Relaxed structures: Tl(0001) on In2O3(110) (bixbyite structure)

The metal film is strained to fit the substrate, and the learned potential PET-MAD placed it. DFT then relaxed the substrate's upper half and the film's two nearest planes, with the rest of the film rigid.

The strained film alone (60 Tl atoms), relaxed in r2SCAN+rVV10:
60
Lattice="8.7716 0 0 2.9239 16.5399 0 0 0 35.441" pbc="T T F"
Tl 5.617 6.634 20.752
Tl 4.375 0.14 20.898
Tl 2.966 8.899 21.049
Tl 6.132 10.081 21.143
Tl 9.895 14.405 21.225
Tl 1.798 2.357 21.269
Tl 7.446 1.19 21.46
Tl 4.928 3.409 21.539
Tl 3.632 12.211 21.537
Tl 8.064 4.49 21.629
Tl 2.486 5.687 21.564
Tl 8.537 7.813 21.645
Tl 9.269 11.066 21.597
Tl 6.783 13.377 21.62
Tl 4.241 15.583 21.611
Tl 4.837 8.172 23.735
Tl 8.963 15.956 24.044
Tl 3.547 1.573 24.082
Tl 1.138 3.878 24.316
Tl 2.337 10.413 24.268
Tl 5.383 11.527 24.337
Tl 2.802 13.82 24.334
Tl 0.417 0.601 24.354
Tl 6.682 2.749 24.374
Tl 4.222 4.978 24.383
Tl 7.289 6.113 24.366
Tl 1.726 7.228 24.381
Tl 7.854 9.427 24.386
Tl 8.541 12.682 24.386
Tl 5.939 14.884 24.432
Tl 7.36 1.06 27.074
Tl 1.708 2.163 27.074
Tl 4.826 3.266 27.074
Tl 7.945 4.368 27.074
Tl 2.292 5.471 27.074
Tl 5.411 6.574 27.074
Tl 8.53 7.676 27.074
Tl 2.877 8.779 27.074
Tl 5.996 9.882 27.074
Tl 9.115 10.984 27.074
Tl 3.462 12.087 27.074
Tl 6.581 13.19 27.074
Tl 9.699 14.292 27.074
Tl 4.047 15.395 27.074
Tl 7.165 16.498 27.074
Tl 0.473 0.693 29.832
Tl 3.592 1.795 29.832
Tl 6.711 2.898 29.832
Tl 1.058 4.001 29.832
Tl 4.177 5.104 29.832
Tl 7.295 6.206 29.832
Tl 1.643 7.309 29.832
Tl 4.761 8.412 29.832
Tl 7.88 9.514 29.832
Tl 2.227 10.617 29.832
Tl 5.346 11.719 29.832
Tl 8.465 12.822 29.832
Tl 2.812 13.925 29.832
Tl 5.931 15.027 29.832
Tl 9.05 16.13 29.832

The substrate's slab alone (64 In and 96 O atoms), relaxed in r2SCAN+rVV10:
160
Lattice="8.7716 0 0 2.9239 16.5399 0 0 0 35.441" pbc="T T F"
O 6.474 0.1 5.5
O 3.55 8.37 5.5
O 3.742 2.054 5.559
O 9.59 10.324 5.559
O 8.435 2.392 5.707
O 6.102 5.756 5.714
O 5.511 10.662 5.707
O 3.178 14.026 5.714
In 1.669 1.827 5.794
In 7.517 10.097 5.794
In 7.316 4.133 5.922
In 10.224 8.248 5.914
In 4.392 12.403 5.922
In 7.3 16.518 5.914
O 2.006 6.178 6.046
O 8.055 8.102 6.023
O 7.853 14.448 6.046
O 5.131 16.372 6.023
In 4.131 6.4 6.093
In 9.979 14.67 6.093
In 7.132 1.166 7.237
In 4.208 9.436 7.237
O 8.353 5.175 7.426
O 5.429 13.445 7.426
O 1.941 2.932 7.524
O 6.291 3.176 7.482
In 7.106 6.943 7.495
O 7.789 11.202 7.524
O 3.367 11.446 7.482
In 4.182 15.213 7.495
In 4.176 2.817 7.577
In 10.024 11.087 7.577
O 3.883 4.915 7.729
O 5.048 7.526 7.733
O 9.731 13.185 7.729
O 10.895 15.795 7.733
O 5.008 0.78 7.808
In 1.675 5.075 7.827
O 2.084 9.05 7.808
In 7.523 13.345 7.827
O 7.91 8.266 9.02
O 4.986 16.536 9.02
O 8.08 1.842 9.082
O 5.156 10.112 9.082
In 7.514 3.982 9.168
In 4.59 12.252 9.168
O 2.256 6.555 9.336
O 8.103 14.825 9.336
In 1.457 2.078 9.428
O 6.542 5.849 9.417
In 4.402 6.202 9.388
In 7.304 10.348 9.428
O 3.618 14.119 9.417
In 10.25 14.472 9.388
In 4.179 0.147 9.639
In 10.027 8.417 9.639
O 3.604 2.296 9.661
O 0.834 4.162 9.713
O 9.451 10.566 9.661
O 6.682 12.432 9.713
In 7.118 7.364 10.9
In 4.194 15.634 10.9
O 6.711 3.374 11.035
O 3.786 4.893 11.02
O 3.787 11.644 11.035
O 9.634 13.163 11.02
O 4.91 7.481 11.066
O 10.757 15.751 11.066
In 7.508 1.314 11.177
In 1.66 5.449 11.177
In 4.584 9.584 11.177
In 7.508 13.719 11.177
O 5.421 0.905 11.279
O 0.954 1.244 11.336
O 9.199 7.261 11.34
O 2.497 9.175 11.279
O 6.802 9.514 11.336
O 6.275 15.531 11.34
In 4.584 2.961 11.419
In 10.431 11.231 11.419
O 9.461 4.238 12.645
O 6.537 12.508 12.645
In 4.58 6.062 12.721
O 6.801 6.225 12.682
In 10.428 14.332 12.721
O 3.877 14.495 12.682
O 3.357 1.909 12.915
O 9.205 10.179 12.915
In 4.393 0.001 12.972
In 7.31 4.125 12.992
O 2.493 6.359 13.011
In 1.469 8.271 12.972
In 4.386 12.395 12.992
O 8.341 14.629 13.011
O 7.836 2.024 13.232
In 1.277 2.2 13.238
O 4.912 10.294 13.232
In 7.125 10.47 13.238
O 5.159 4.016 13.294
O 2.235 12.286 13.294
In 1.253 5.303 14.493
In 7.101 13.573 14.493
O 5.442 1.015 14.608
O 4.888 7.039 14.588
O 9.19 7.38 14.648
O 2.518 9.285 14.608
O 10.735 15.309 14.588
O 6.266 15.65 14.648
In 7.11 6.954 14.709
In 4.186 15.224 14.709
In 4.195 2.824 14.766
In 10.043 11.094 14.766
O 0.964 0.797 14.923
O 2.084 3.379 14.934
O 7.912 4.886 14.936
O 6.811 9.067 14.923
O 7.932 11.649 14.934
O 4.989 13.156 14.936
In 7.529 0.892 14.988
In 4.605 9.162 14.988
O 5.058 4.145 16.221
O 2.267 6.028 16.187
O 10.906 12.415 16.221
O 8.115 14.298 16.187
In 1.681 8.144 16.315
In 7.529 16.414 16.315
O 8.134 2.448 16.478
O 5.21 10.718 16.478
O 3.623 1.718 16.621
In 1.497 2.081 16.639
In 4.393 6.211 16.571
O 9.471 9.988 16.621
In 7.345 10.351 16.639
In 10.241 14.481 16.571
O 6.525 6.461 16.749
O 3.601 14.731 16.749
O 6.716 0.005 16.906
In 7.13 4.295 16.88
O 3.792 8.274 16.906
In 4.206 12.565 16.88
In 4.173 3.344 18.049
In 10.021 11.614 18.049
In 7.538 1.372 18.214
O 2.065 3.37 18.191
In 1.688 5.436 18.195
O 9.752 7.514 18.23
In 4.614 9.642 18.214
O 7.913 11.64 18.191
In 7.535 13.706 18.195
O 6.829 15.784 18.23
O 0.737 0.693 18.341
In 7.713 7.217 18.274
O 6.585 8.963 18.341
In 4.789 15.486 18.274
O 8.336 5.19 18.39
O 5.412 13.46 18.39
O 6.17 2.869 18.511
O 3.828 5.439 18.485
O 3.246 11.139 18.511
O 9.675 13.708 18.485

The strained film alone (60 Tl atoms), relaxed in r2SCAN+rVV10:
60
Lattice="8.7716 0 0 2.9239 16.5399 0 0 0 35.441" pbc="T T F"
Tl 3.935 0.798 20.39
Tl 7.054 1.901 20.39
Tl 1.401 3.004 20.39
Tl 4.52 4.106 20.39
Tl 7.639 5.209 20.39
Tl 1.986 6.312 20.39
Tl 5.105 7.414 20.39
Tl 8.223 8.517 20.39
Tl 2.571 9.62 20.39
Tl 5.689 10.722 20.39
Tl 8.808 11.825 20.39
Tl 3.155 12.928 20.39
Tl 6.274 14.03 20.39
Tl 9.393 15.133 20.39
Tl 3.74 16.236 20.39
Tl 5.801 0.273 23.307
Tl 8.92 1.376 23.307
Tl 3.267 2.478 23.307
Tl 6.386 3.581 23.307
Tl 9.504 4.684 23.307
Tl 3.852 5.786 23.307
Tl 6.97 6.889 23.307
Tl 10.089 7.992 23.307
Tl 4.436 9.094 23.307
Tl 7.555 10.197 23.307
Tl 10.674 11.3 23.307
Tl 5.021 12.402 23.307
Tl 8.14 13.505 23.307
Tl 11.259 14.608 23.307
Tl 5.606 15.71 23.307
Tl 3.929 0.764 26.102
Tl 7.048 1.867 26.102
Tl 1.395 2.969 26.102
Tl 4.514 4.072 26.102
Tl 7.632 5.175 26.102
Tl 1.98 6.277 26.102
Tl 5.098 7.38 26.102
Tl 8.217 8.483 26.102
Tl 2.564 9.585 26.102
Tl 5.683 10.688 26.102
Tl 8.802 11.791 26.102
Tl 3.149 12.893 26.102
Tl 6.268 13.996 26.102
Tl 9.387 15.099 26.102
Tl 3.734 16.201 26.102
Tl 5.813 0.396 28.86
Tl 8.932 1.499 28.86
Tl 3.279 2.602 28.86
Tl 6.398 3.704 28.86
Tl 9.517 4.807 28.86
Tl 3.864 5.91 28.86
Tl 6.983 7.012 28.86
Tl 10.102 8.115 28.86
Tl 4.449 9.218 28.86
Tl 7.567 10.32 28.86
Tl 10.686 11.423 28.86
Tl 5.033 12.526 28.86
Tl 8.152 13.628 28.86
Tl 11.271 14.731 28.86
Tl 5.618 15.834 28.86
